Relaxed surfaces of Cu2IrO5 (C2/c)

Miller indices refer to the conventional cell with roughly a = 9.8 Å, b = 5.4 Å, c = 7.1 Å, beta = 112.3°. A slab's termination, or an adsorbate's site, needn't be the most stable one. Unless it was free, the lattice is the bulk crystal's, which may come from another functional.

A (100) slab (16 Cu, 8 Ir and 40 O atoms), relaxed in RPBE:
64
Lattice="7.1394 0 0 0.0037 11.0427 0 0 0 22.3766" pbc="T T F"
O 4.724 1.88 7.299
O 1.153 3.636 7.299
O 4.726 7.401 7.299
O 1.154 9.157 7.299
Cu 3.949 0.085 7.796
Cu 0.381 5.431 7.798
Cu 3.951 5.607 7.796
Cu 0.382 10.952 7.798
O 2.13 0.853 8.181
O 5.7 4.663 8.181
O 2.131 6.375 8.181
O 5.702 10.184 8.181
O 6.92 1.853 8.841
O 3.351 3.663 8.837
O 6.922 7.374 8.841
O 3.352 9.184 8.837
Ir 5.093 2.679 8.905
Ir 1.523 2.837 8.904
Ir 5.095 8.2 8.905
Ir 1.525 8.358 8.904
O 4.563 1.037 9.839
O 0.994 4.479 9.838
O 4.564 6.559 9.839
O 0.996 10 9.838
Cu 2.618 0.164 10.126
Cu 6.189 5.353 10.128
Cu 2.62 5.686 10.126
Cu 6.191 10.874 10.128
O 1.89 2.031 10.581
O 5.459 3.487 10.581
O 1.892 7.552 10.581
O 5.461 9.008 10.581
O 6.553 0.728 11.796
O 2.986 4.794 11.796
O 6.555 6.25 11.796
O 2.988 10.315 11.796
Cu 2.256 2.928 12.248
Cu 2.258 8.449 12.248
Cu 5.825 2.595 12.25
Cu 5.827 8.117 12.25
O 3.881 1.722 12.538
O 0.312 3.802 12.538
O 3.883 7.243 12.538
O 0.314 9.323 12.538
Ir 3.35 0.081 13.472
O 1.523 0.907 13.536
O 5.095 4.618 13.539
Ir 6.922 5.444 13.472
Ir 3.352 5.602 13.472
O 1.525 6.428 13.536
O 5.097 10.139 13.539
Ir 6.924 10.965 13.472
O 6.314 1.906 14.195
O 2.745 3.618 14.195
O 6.316 7.427 14.195
O 2.747 9.139 14.195
Cu 4.495 2.674 14.58
Cu 0.926 2.85 14.578
Cu 4.496 8.195 14.58
Cu 0.927 8.371 14.578
O 3.719 0.879 15.078
O 0.154 4.645 15.078
O 3.721 6.401 15.078
O 0.155 10.167 15.078

A (100) slab with H added as an adsorbate (16 Cu, 1 H, 8 Ir and 40 O atoms), relaxed in RPBE with the first 32 atoms held:
65
Lattice="7.1394 0 0 0.0037 11.0427 0 0 0 22.3766" pbc="T T F"
O 4.724 1.88 6.049
O 1.153 3.636 6.049
O 4.726 7.401 6.049
O 1.154 9.157 6.049
Cu 3.949 0.085 6.546
Cu 0.381 5.431 6.548
Cu 3.951 5.607 6.546
Cu 0.382 10.952 6.548
O 2.13 0.853 6.931
O 5.7 4.663 6.931
O 2.131 6.375 6.931
O 5.702 10.184 6.931
O 6.92 1.853 7.591
O 3.351 3.663 7.587
O 6.922 7.374 7.591
O 3.352 9.184 7.587
Ir 5.093 2.679 7.655
Ir 1.523 2.837 7.654
Ir 5.095 8.2 7.655
Ir 1.525 8.358 7.654
O 4.563 1.037 8.589
O 0.994 4.479 8.588
O 4.564 6.559 8.589
O 0.996 10 8.588
Cu 2.618 0.164 8.876
Cu 6.189 5.353 8.878
Cu 2.62 5.686 8.876
Cu 6.191 10.874 8.878
O 1.89 2.031 9.331
O 5.459 3.487 9.331
O 1.892 7.552 9.331
O 5.461 9.008 9.331
O 6.691 6.247 10.531
O 3.019 10.335 10.572
O 6.322 0.726 10.676
Cu 5.22 2.302 10.747
O 2.843 4.802 10.733
Cu 1.983 2.988 11.013
Cu 5.796 8.109 10.969
Cu 2.278 8.438 10.967
O 3.935 7.249 11.229
O 0.208 9.343 11.255
O 3.6 1.832 11.606
O 0.45 3.725 11.82
O 1.347 0.784 12.216
O 5.181 4.78 12.205
Ir 3.103 0.035 12.317
Ir 6.979 5.593 12.277
Ir 3.505 5.653 12.293
Ir 6.763 10.876 12.32
O 1.578 6.514 12.449
O 4.962 10.081 12.446
O 6.333 7.48 12.909
O 2.672 9.121 12.924
Cu 0.945 8.317 13.308
Cu 4.509 8.314 13.319
O 6.121 1.475 13.427
O 3.136 3.89 13.546
Cu 4.438 2.391 13.648
Cu 6.921 3.107 13.591
O 3.809 6.605 13.843
O 0.16 9.993 13.86
O 3.455 0.636 13.993
O 0.003 4.904 14.036
H 2.826 4.237 14.401

A (100) slab (16 Cu, 8 Ir and 40 O atoms), relaxed in RPBE with the first 32 atoms held:
64
Lattice="7.1394 0 0 0.0037 11.0427 0 0 0 22.3766" pbc="T T F"
O 4.724 1.88 6.049
O 1.153 3.636 6.049
O 4.726 7.401 6.049
O 1.154 9.157 6.049
Cu 3.949 0.085 6.546
Cu 0.381 5.431 6.548
Cu 3.951 5.607 6.546
Cu 0.382 10.952 6.548
O 2.13 0.853 6.931
O 5.7 4.663 6.931
O 2.131 6.375 6.931
O 5.702 10.184 6.931
O 6.92 1.853 7.591
O 3.351 3.663 7.587
O 6.922 7.374 7.591
O 3.352 9.184 7.587
Ir 5.093 2.679 7.655
Ir 1.523 2.837 7.654
Ir 5.095 8.2 7.655
Ir 1.525 8.358 7.654
O 4.563 1.037 8.589
O 0.994 4.479 8.588
O 4.564 6.559 8.589
O 0.996 10 8.588
Cu 2.618 0.164 8.876
Cu 6.189 5.353 8.878
Cu 2.62 5.686 8.876
Cu 6.191 10.874 8.878
O 1.89 2.031 9.331
O 5.459 3.487 9.331
O 1.892 7.552 9.331
O 5.461 9.008 9.331
O 6.695 6.23 10.532
O 3.008 10.324 10.567
O 6.312 0.732 10.663
O 2.831 4.818 10.714
Cu 5.256 2.339 10.783
Cu 2.387 8.398 10.949
Cu 5.783 8.098 10.975
Cu 1.971 2.953 11.055
O 3.972 7.194 11.244
O 0.156 9.359 11.253
O 3.59 1.81 11.575
O 0.434 3.705 11.805
O 1.321 0.783 12.191
O 5.206 4.72 12.16
Ir 3.076 0.033 12.318
Ir 3.506 5.556 12.325
Ir 6.997 5.579 12.269
Ir 6.723 10.876 12.313
O 1.581 6.476 12.458
O 4.935 10.084 12.461
O 6.346 7.472 12.898
O 2.659 9.113 12.9
O 3.094 3.929 13.307
Cu 0.942 8.319 13.275
Cu 4.516 8.289 13.311
O 6.055 1.495 13.395
Cu 4.397 2.54 13.492
Cu 6.907 3.099 13.622
O 3.797 6.583 13.82
O 0.155 10.011 13.844
O 3.416 0.657 13.971
O 7.096 4.905 14.02

A (100) slab with CO added as an adsorbate (1 C, 16 Cu, 8 Ir and 41 O atoms), relaxed in RPBE with the first 32 atoms held:
66
Lattice="7.1394 0 0 0.0037 11.0427 0 0 0 22.3766" pbc="T T F"
O 4.724 1.88 6.049
O 1.153 3.636 6.049
O 4.726 7.401 6.049
O 1.154 9.157 6.049
Cu 3.949 0.085 6.546
Cu 0.381 5.431 6.548
Cu 3.951 5.607 6.546
Cu 0.382 10.952 6.548
O 2.13 0.853 6.931
O 5.7 4.663 6.931
O 2.131 6.375 6.931
O 5.702 10.184 6.931
O 6.92 1.853 7.591
O 3.351 3.663 7.587
O 6.922 7.374 7.591
O 3.352 9.184 7.587
Ir 5.093 2.679 7.655
Ir 1.523 2.837 7.654
Ir 5.095 8.2 7.655
Ir 1.525 8.358 7.654
O 4.563 1.037 8.589
O 0.994 4.479 8.588
O 4.564 6.559 8.589
O 0.996 10 8.588
Cu 2.618 0.164 8.876
Cu 6.189 5.353 8.878
Cu 2.62 5.686 8.876
Cu 6.191 10.874 8.878
O 1.89 2.031 9.331
O 5.459 3.487 9.331
O 1.892 7.552 9.331
O 5.461 9.008 9.331
O 6.341 0.74 10.517
O 6.619 6.269 10.521
O 3.018 4.828 10.601
O 2.939 10.336 10.582
Cu 6.096 2.614 10.938
Cu 5.747 8.14 10.992
Cu 2.204 8.466 10.978
Cu 2.044 3.023 11.1
O 3.93 7.338 11.214
O 0.117 9.398 11.284
O 0.356 3.889 11.49
O 3.526 1.788 11.581
O 1.266 0.841 12.172
Ir 6.94 5.583 12.236
Ir 3.403 5.733 12.22
O 1.587 6.585 12.168
Ir 2.998 0.084 12.327
O 5.159 4.789 12.331
Ir 6.647 10.957 12.254
O 4.876 10.142 12.39
O 6.027 1.805 12.805
O 6.272 7.519 12.898
O 2.55 9.144 12.914
Cu 4.45 2.798 13.042
O 2.871 3.95 13.138
Cu 0.807 8.434 13.324
Cu 4.405 8.354 13.322
O 3.74 6.608 13.812
O 0.018 10.219 13.853
O 3.366 0.549 14.001
O 0.267 5.142 13.961
Cu 1.532 3.862 14.544
C 1.498 2.757 16
O 1.46 2.069 16.914

A (100) slab with CO added as an adsorbate (1 C, 16 Cu, 8 Ir and 41 O atoms), relaxed in RPBE with the first 32 atoms held:
66
Lattice="7.1394 0 0 0.0037 11.0427 0 0 0 22.3766" pbc="T T F"
O 4.724 1.88 6.049
O 1.153 3.636 6.049
O 4.726 7.401 6.049
O 1.154 9.157 6.049
Cu 3.949 0.085 6.546
Cu 0.381 5.431 6.548
Cu 3.951 5.607 6.546
Cu 0.382 10.952 6.548
O 2.13 0.853 6.931
O 5.7 4.663 6.931
O 2.131 6.375 6.931
O 5.702 10.184 6.931
O 6.92 1.853 7.591
O 3.351 3.663 7.587
O 6.922 7.374 7.591
O 3.352 9.184 7.587
Ir 5.093 2.679 7.655
Ir 1.523 2.837 7.654
Ir 5.095 8.2 7.655
Ir 1.525 8.358 7.654
O 4.563 1.037 8.589
O 0.994 4.479 8.588
O 4.564 6.559 8.589
O 0.996 10 8.588
Cu 2.618 0.164 8.876
Cu 6.189 5.353 8.878
Cu 2.62 5.686 8.876
Cu 6.191 10.874 8.878
O 1.89 2.031 9.331
O 5.459 3.487 9.331
O 1.892 7.552 9.331
O 5.461 9.008 9.331
O 3.01 4.758 10.518
O 6.488 6.26 10.52
O 6.595 0.68 10.563
O 2.95 10.358 10.563
Cu 5.788 2.602 10.994
Cu 2.282 2.923 10.977
Cu 5.887 8.128 10.986
Cu 2.206 8.458 11.049
O 3.947 1.745 11.259
O 0.237 3.809 11.267
O 3.76 7.243 11.31
O 0.416 9.244 11.604
Ir 3.437 0.085 12.211
Ir 6.811 5.422 12.212
Ir 3.218 5.61 12.22
O 1.442 6.365 12.172
Ir 6.974 0.031 12.275
O 1.56 0.973 12.32
O 5.018 4.62 12.321
O 5.148 10.186 12.254
O 6.326 1.965 12.927
O 2.696 3.648 12.936
O 6.169 7.357 12.883
O 2.84 9.247 12.94
Cu 4.475 2.735 13.319
Cu 0.923 2.891 13.311
Cu 4.453 8.18 13.261
Cu 0.775 8.492 13.577
O 3.724 0.943 13.805
O 0.14 4.666 13.82
O 3.618 6.377 13.83
O 0.01 10.417 13.956
C 1.204 7.675 15.204
O 1.363 7.293 16.267

A (100) slab with CO added as an adsorbate (1 C, 16 Cu, 8 Ir and 41 O atoms), relaxed in RPBE with the first 32 atoms held:
66
Lattice="7.1394 0 0 0.0037 11.0427 0 0 0 22.3766" pbc="T T F"
O 4.724 1.88 6.049
O 1.153 3.636 6.049
O 4.726 7.401 6.049
O 1.154 9.157 6.049
Cu 3.949 0.085 6.546
Cu 0.381 5.431 6.548
Cu 3.951 5.607 6.546
Cu 0.382 10.952 6.548
O 2.13 0.853 6.931
O 5.7 4.663 6.931
O 2.131 6.375 6.931
O 5.702 10.184 6.931
O 6.92 1.853 7.591
O 3.351 3.663 7.587
O 6.922 7.374 7.591
O 3.352 9.184 7.587
Ir 5.093 2.679 7.655
Ir 1.523 2.837 7.654
Ir 5.095 8.2 7.655
Ir 1.525 8.358 7.654
O 4.563 1.037 8.589
O 0.994 4.479 8.588
O 4.564 6.559 8.589
O 0.996 10 8.588
Cu 2.618 0.164 8.876
Cu 6.189 5.353 8.878
Cu 2.62 5.686 8.876
Cu 6.191 10.874 8.878
O 1.89 2.031 9.331
O 5.459 3.487 9.331
O 1.892 7.552 9.331
O 5.461 9.008 9.331
O 3.078 4.848 10.542
O 3.025 10.265 10.46
O 6.237 0.647 10.617
O 6.557 6.291 10.58
Cu 6.238 2.571 10.838
Cu 2.338 2.972 10.967
Cu 2.155 8.388 10.986
Cu 5.663 8.072 11.057
O 0.413 3.9 11.257
O 3.904 7.306 11.425
O 0.091 9.275 11.398
O 3.773 1.583 11.7
O 1.383 0.82 12.172
Ir 6.982 5.474 12.246
Ir 3.373 5.634 12.245
O 1.574 6.442 12.246
Ir 3.069 10.947 12.228
O 5.163 4.69 12.331
Ir 6.852 10.974 12.303
O 2.424 9.136 12.771
O 4.896 10.091 12.811
O 6.393 1.949 12.924
Cu 4.629 2.822 12.932
O 2.796 3.658 12.882
O 6.4 7.247 13.167
Cu 0.984 2.929 13.359
Cu 0.811 8.387 13.366
O 0.247 4.665 13.854
O 0.144 10.236 13.923
O 3.698 6.172 13.978
C 4.479 10.189 14.154
O 3.593 0.08 14.296
Cu 4.901 7.493 14.339
O 4.851 9.368 15.017

A (100) slab (16 Cu, 8 Ir and 40 O atoms), relaxed in RPBE with the first 32 atoms held:
64
Lattice="7.1394 0 0 0.0037 11.0427 0 0 0 22.3766" pbc="T T F"
O 4.724 1.88 6.049
O 1.153 3.636 6.049
O 4.726 7.401 6.049
O 1.154 9.157 6.049
Cu 3.949 0.085 6.546
Cu 0.381 5.431 6.548
Cu 3.951 5.607 6.546
Cu 0.382 10.952 6.548
O 2.13 0.853 6.931
O 5.7 4.663 6.931
O 2.131 6.375 6.931
O 5.702 10.184 6.931
O 6.92 1.853 7.591
O 3.351 3.663 7.587
O 6.922 7.374 7.591
O 3.352 9.184 7.587
Ir 5.093 2.679 7.655
Ir 1.523 2.837 7.654
Ir 5.095 8.2 7.655
Ir 1.525 8.358 7.654
O 4.563 1.037 8.589
O 0.994 4.479 8.588
O 4.564 6.559 8.589
O 0.996 10 8.588
Cu 2.618 0.164 8.876
Cu 6.189 5.353 8.878
Cu 2.62 5.686 8.876
Cu 6.191 10.874 8.878
O 1.89 2.031 9.331
O 5.459 3.487 9.331
O 1.892 7.552 9.331
O 5.461 9.008 9.331
O 6.405 0.765 10.503
O 6.674 6.263 10.508
O 2.993 10.34 10.551
O 2.938 4.815 10.669
Cu 5.93 2.629 10.993
Cu 5.797 8.144 10.973
Cu 2.258 8.464 10.976
Cu 2.034 3.02 11.081
O 3.935 7.305 11.22
O 0.193 9.404 11.248
O 3.593 1.855 11.464
O 0.363 3.865 11.544
O 1.345 0.882 12.137
O 5.17 4.766 12.246
Ir 6.947 5.592 12.238
Ir 6.729 10.973 12.224
Ir 3.088 0.144 12.258
Ir 3.465 5.7 12.256
O 1.585 6.56 12.314
O 4.953 10.17 12.352
O 6.062 1.782 12.818
O 6.305 7.552 12.864
O 2.634 9.2 12.91
Cu 4.464 2.639 13.294
Cu 0.885 8.441 13.292
Cu 4.465 8.383 13.285
O 3.037 3.93 13.356
O 3.805 6.637 13.812
O 0.107 10.212 13.815
O 3.534 0.772 13.891
O 0.054 5.119 14.024
Cu 1.562 4.216 14.392

A (100) slab with O added as an adsorbate (16 Cu, 8 Ir and 41 O atoms), relaxed in RPBE with the first 32 atoms held:
65
Lattice="7.1394 0 0 0.0037 11.0427 0 0 0 22.3766" pbc="T T F"
O 4.724 1.88 6.049
O 1.153 3.636 6.049
O 4.726 7.401 6.049
O 1.154 9.157 6.049
Cu 3.949 0.085 6.546
Cu 0.381 5.431 6.548
Cu 3.951 5.607 6.546
Cu 0.382 10.952 6.548
O 2.13 0.853 6.931
O 5.7 4.663 6.931
O 2.131 6.375 6.931
O 5.702 10.184 6.931
O 6.92 1.853 7.591
O 3.351 3.663 7.587
O 6.922 7.374 7.591
O 3.352 9.184 7.587
Ir 5.093 2.679 7.655
Ir 1.523 2.837 7.654
Ir 5.095 8.2 7.655
Ir 1.525 8.358 7.654
O 4.563 1.037 8.589
O 0.994 4.479 8.588
O 4.564 6.559 8.589
O 0.996 10 8.588
Cu 2.618 0.164 8.876
Cu 6.189 5.353 8.878
Cu 2.62 5.686 8.876
Cu 6.191 10.874 8.878
O 1.89 2.031 9.331
O 5.459 3.487 9.331
O 1.892 7.552 9.331
O 5.461 9.008 9.331
O 6.613 0.705 10.542
O 3.085 4.841 10.527
O 6.523 6.289 10.643
O 2.821 10.281 10.654
Cu 5.882 2.595 10.953
Cu 2.269 2.95 10.958
Cu 2.069 8.461 11.025
Cu 5.613 8.094 11.058
O 3.839 1.695 11.207
O 0.365 3.812 11.229
O 0.199 9.212 11.489
O 3.85 7.366 11.565
Ir 3.34 5.574 12.248
O 5.017 10.219 12.196
Ir 3.317 0.149 12.253
O 5.144 4.546 12.283
Ir 6.964 5.404 12.262
O 1.569 6.398 12.257
Ir 6.829 10.975 12.266
O 1.472 0.922 12.419
O 6.297 1.927 12.88
O 2.771 3.588 12.862
Cu 4.537 2.748 13.262
Cu 0.964 2.762 13.279
O 6.44 7.151 13.301
O 2.534 9.395 13.414
Cu 0.783 8.393 13.506
O 3.773 1.036 13.806
O 0.274 4.507 13.806
Cu 4.737 7.771 13.823
O 7.078 10.28 13.925
O 3.757 6.066 13.953
O 3.363 8.873 14.401

A (100) slab with O added as an adsorbate (16 Cu, 8 Ir and 41 O atoms), relaxed in RPBE with the first 32 atoms held:
65
Lattice="7.1394 0 0 0.0037 11.0427 0 0 0 22.3766" pbc="T T F"
O 4.724 1.88 6.049
O 1.153 3.636 6.049
O 4.726 7.401 6.049
O 1.154 9.157 6.049
Cu 3.949 0.085 6.546
Cu 0.381 5.431 6.548
Cu 3.951 5.607 6.546
Cu 0.382 10.952 6.548
O 2.13 0.853 6.931
O 5.7 4.663 6.931
O 2.131 6.375 6.931
O 5.702 10.184 6.931
O 6.92 1.853 7.591
O 3.351 3.663 7.587
O 6.922 7.374 7.591
O 3.352 9.184 7.587
Ir 5.093 2.679 7.655
Ir 1.523 2.837 7.654
Ir 5.095 8.2 7.655
Ir 1.525 8.358 7.654
O 4.563 1.037 8.589
O 0.994 4.479 8.588
O 4.564 6.559 8.589
O 0.996 10 8.588
Cu 2.618 0.164 8.876
Cu 6.189 5.353 8.878
Cu 2.62 5.686 8.876
Cu 6.191 10.874 8.878
O 1.89 2.031 9.331
O 5.459 3.487 9.331
O 1.892 7.552 9.331
O 5.461 9.008 9.331
O 6.675 6.229 10.527
O 3.051 10.348 10.55
O 6.35 0.727 10.695
O 2.805 4.801 10.693
Cu 5.255 2.33 10.797
Cu 2.281 8.443 10.948
Cu 1.982 2.965 11.047
Cu 5.797 8.107 10.962
O 3.915 7.25 11.187
O 0.25 9.311 11.217
O 3.667 1.835 11.703
O 0.354 3.671 11.785
O 1.407 0.764 12.226
O 5.095 4.783 12.196
Ir 3.159 0.008 12.306
Ir 6.889 5.552 12.275
Ir 3.408 5.688 12.286
Ir 6.834 10.841 12.309
O 1.521 6.503 12.427
O 5.018 10.041 12.401
O 6.308 7.455 12.898
O 2.696 9.08 12.864
Cu 0.959 8.258 13.287
Cu 4.524 8.307 13.307
O 2.778 4.075 13.39
O 6.271 1.35 13.514
Cu 6.94 3.057 13.604
O 3.785 6.638 13.828
O 0.214 9.915 13.836
O 3.511 0.47 14.042
Cu 4.588 2.071 13.979
O 7.112 4.874 14.012
O 3.619 3.617 14.351

A (100) slab with OH added as an adsorbate (16 Cu, 1 H, 8 Ir and 41 O atoms), relaxed in RPBE with the first 32 atoms held:
66
Lattice="7.1394 0 0 0.0037 11.0427 0 0 0 22.3766" pbc="T T F"
O 4.724 1.88 6.049
O 1.153 3.636 6.049
O 4.726 7.401 6.049
O 1.154 9.157 6.049
Cu 3.949 0.085 6.546
Cu 0.381 5.431 6.548
Cu 3.951 5.607 6.546
Cu 0.382 10.952 6.548
O 2.13 0.853 6.931
O 5.7 4.663 6.931
O 2.131 6.375 6.931
O 5.702 10.184 6.931
O 6.92 1.853 7.591
O 3.351 3.663 7.587
O 6.922 7.374 7.591
O 3.352 9.184 7.587
Ir 5.093 2.679 7.655
Ir 1.523 2.837 7.654
Ir 5.095 8.2 7.655
Ir 1.525 8.358 7.654
O 4.563 1.037 8.589
O 0.994 4.479 8.588
O 4.564 6.559 8.589
O 0.996 10 8.588
Cu 2.618 0.164 8.876
Cu 6.189 5.353 8.878
Cu 2.62 5.686 8.876
Cu 6.191 10.874 8.878
O 1.89 2.031 9.331
O 5.459 3.487 9.331
O 1.892 7.552 9.331
O 5.461 9.008 9.331
O 2.891 4.782 10.501
O 3.161 10.268 10.509
O 6.653 6.166 10.557
O 6.373 0.65 10.696
Cu 5.548 2.49 11.036
Cu 1.971 3.032 10.985
Cu 5.844 8.079 10.956
Cu 2.26 8.421 10.953
O 3.884 7.212 11.197
O 0.34 9.246 11.219
O 0.089 3.481 11.697
O 3.938 1.793 11.875
O 1.58 0.66 12.127
O 5.026 4.683 12.166
Ir 3.319 5.628 12.197
Ir 6.778 5.448 12.292
Ir 7.001 10.838 12.299
Ir 3.367 10.896 12.276
O 1.49 6.434 12.365
O 5.13 9.987 12.473
O 2.524 3.908 12.806
O 2.799 8.99 12.883
O 6.324 7.346 12.951
Cu 4.563 8.147 13.323
Cu 1.012 8.161 13.279
O 6.503 1.288 13.361
Cu 3.109 2.296 13.585
Cu 0.287 2.896 13.643
O 3.773 6.437 13.797
O 0.297 9.833 13.813
O 3.473 0.502 14.035
O 0.019 4.79 13.959
O 1.736 2.5 14.939
H 1.637 1.604 15.315

A (100) slab with OH added as an adsorbate (16 Cu, 1 H, 8 Ir and 41 O atoms), relaxed in RPBE with the first 32 atoms held:
66
Lattice="7.1394 0 0 0.0037 11.0427 0 0 0 22.3766" pbc="T T F"
O 4.724 1.88 6.049
O 1.153 3.636 6.049
O 4.726 7.401 6.049
O 1.154 9.157 6.049
Cu 3.949 0.085 6.546
Cu 0.381 5.431 6.548
Cu 3.951 5.607 6.546
Cu 0.382 10.952 6.548
O 2.13 0.853 6.931
O 5.7 4.663 6.931
O 2.131 6.375 6.931
O 5.702 10.184 6.931
O 6.92 1.853 7.591
O 3.351 3.663 7.587
O 6.922 7.374 7.591
O 3.352 9.184 7.587
Ir 5.093 2.679 7.655
Ir 1.523 2.837 7.654
Ir 5.095 8.2 7.655
Ir 1.525 8.358 7.654
O 4.563 1.037 8.589
O 0.994 4.479 8.588
O 4.564 6.559 8.589
O 0.996 10 8.588
Cu 2.618 0.164 8.876
Cu 6.189 5.353 8.878
Cu 2.62 5.686 8.876
Cu 6.191 10.874 8.878
O 1.89 2.031 9.331
O 5.459 3.487 9.331
O 1.892 7.552 9.331
O 5.461 9.008 9.331
O 6.587 0.753 10.524
O 6.327 6.256 10.516
O 2.946 4.828 10.587
O 3.018 10.348 10.596
Cu 6.121 8.127 10.928
Cu 5.744 2.613 10.994
Cu 2.207 2.938 10.971
Cu 2.048 8.548 11.107
O 3.932 1.807 11.201
O 0.099 3.882 11.281
O 0.344 9.42 11.463
O 3.522 7.312 11.642
Ir 6.938 0.054 12.242
Ir 3.392 0.222 12.225
O 1.577 1.057 12.158
O 1.262 6.355 12.161
Ir 6.641 5.435 12.258
Ir 2.99 5.59 12.342
O 4.866 4.618 12.415
O 5.151 10.32 12.385
O 6.041 7.323 12.791
O 6.269 1.989 12.902
O 2.537 3.597 12.882
Cu 4.475 8.352 13.028
O 2.842 9.493 13.104
Cu 4.403 2.833 13.333
Cu 0.796 2.907 13.332
O 3.714 1.108 13.815
O 0.02 4.695 13.85
O 3.289 5.974 14.041
O 0.303 10.651 13.97
Cu 1.607 9.539 14.573
H 2.269 7.536 15.683
O 2.174 8.478 15.909

A (100) slab (16 Cu, 8 Ir and 40 O atoms), relaxed in RPBE with the first 32 atoms held:
64
Lattice="7.1394 0 0 0.0037 11.0427 0 0 0 22.3766" pbc="T T F"
O 4.724 1.88 6.049
O 1.153 3.636 6.049
O 4.726 7.401 6.049
O 1.154 9.157 6.049
Cu 3.949 0.085 6.546
Cu 0.381 5.431 6.548
Cu 3.951 5.607 6.546
Cu 0.382 10.952 6.548
O 2.13 0.853 6.931
O 5.7 4.663 6.931
O 2.131 6.375 6.931
O 5.702 10.184 6.931
O 6.92 1.853 7.591
O 3.351 3.663 7.587
O 6.922 7.374 7.591
O 3.352 9.184 7.587
Ir 5.093 2.679 7.655
Ir 1.523 2.837 7.654
Ir 5.095 8.2 7.655
Ir 1.525 8.358 7.654
O 4.563 1.037 8.589
O 0.994 4.479 8.588
O 4.564 6.559 8.589
O 0.996 10 8.588
Cu 2.618 0.164 8.876
Cu 6.189 5.353 8.878
Cu 2.62 5.686 8.876
Cu 6.191 10.874 8.878
O 1.89 2.031 9.331
O 5.459 3.487 9.331
O 1.892 7.552 9.331
O 5.461 9.008 9.331
O 6.668 6.244 10.547
O 3.098 10.319 10.548
O 6.309 0.701 10.7
O 2.744 4.817 10.699
Cu 5.325 2.403 10.863
Cu 1.757 3.122 10.859
Cu 5.827 8.112 10.956
Cu 2.254 8.451 10.956
O 3.849 7.231 11.238
O 0.28 9.332 11.236
O 3.794 1.862 11.809
O 0.226 3.661 11.804
O 1.465 0.722 12.152
O 5.038 4.799 12.152
Ir 6.807 5.566 12.309
Ir 3.329 5.69 12.328
Ir 6.902 10.875 12.328
Ir 3.241 10.998 12.309
O 1.466 6.492 12.516
O 5.036 10.074 12.521
O 6.299 7.473 12.921
O 2.729 9.09 12.921
Cu 0.977 8.255 13.318
Cu 4.546 8.308 13.317
O 6.392 1.306 13.445
O 2.825 4.218 13.448
Cu 3.252 2.497 13.587
Cu 6.834 3.023 13.586
O 3.808 6.669 13.855
O 0.237 9.896 13.854
O 3.394 0.675 14.034
O 6.977 4.846 14.031
